Relaxed crystal structures

InBi3 (Pm-3m), relaxed in r2SCAN+rVV10:
{"group": "Pm-3m", "cell": {"a": 4.931}, "sites": [["In", "1a", 0, 0, 0], ["Bi", "3c", 0, 0.5, 0.5]]}

InBi3 (R-3m), relaxed in r2SCAN+rVV10:
{"group": "R-3m", "cell": {"a": 8.951, "c": 11.251}, "sites": [["In", "6c", 0, 0, 0.2355], ["Bi", "18h", 0.1612, 0.8388, 0.5781]]}

IrIn3 (P42/mnm), relaxed in r2SCAN+rVV10:
{"group": "P4_2/mnm", "cell": {"a": 7.014, "c": 7.207}, "sites": [["Ir", "4f", 0.3432, 0.3432, 0], ["In", "4c", 0, 0.5, 0], ["In", "8j", 0.1494, 0.1494, 0.2555]]}

InBi3 (P4/nmm), relaxed in r2SCAN+rVV10:
{"group": "P4/nmm", "origin": 1, "cell": {"a": 4.623, "c": 13.003}, "sites": [["In", "2a", 0, 0, 0], ["Bi", "2c", 0, 0.5, 0.1528], ["Bi", "4f", 0, 0, 0.3831]]}

Sc2IrIn (Fm-3m), relaxed in r2SCAN+rVV10:
{"group": "Fm-3m", "cell": {"a": 6.708}, "sites": [["In", "4a", 0, 0, 0], ["Ir", "4b", 0.5, 0.5, 0.5], ["Sc", "8c", 0.25, 0.25, 0.25]]}

InBi3 (P-3m1), relaxed in r2SCAN+rVV10:
{"group": "P-3m1", "cell": {"a": 4.629, "c": 14.693}, "sites": [["In", "2d", "1/3", "2/3", 0.9341], ["Bi", "2d", "1/3", "2/3", 0.1521], ["Bi", "2c", 0, 0, 0.3144], ["Bi", "2d", "1/3", "2/3", 0.5787]]}

InBi3 (P-3m1), relaxed in r2SCAN+rVV10:
{"group": "P-3m1", "cell": {"a": 4.388, "c": 16.671}, "sites": [["In", "2c", 0, 0, 0.084], ["Bi", "2d", "1/3", "2/3", 0.175], ["Bi", "2c", 0, 0, 0.3226], ["Bi", "2d", "1/3", "2/3", 0.5727]]}
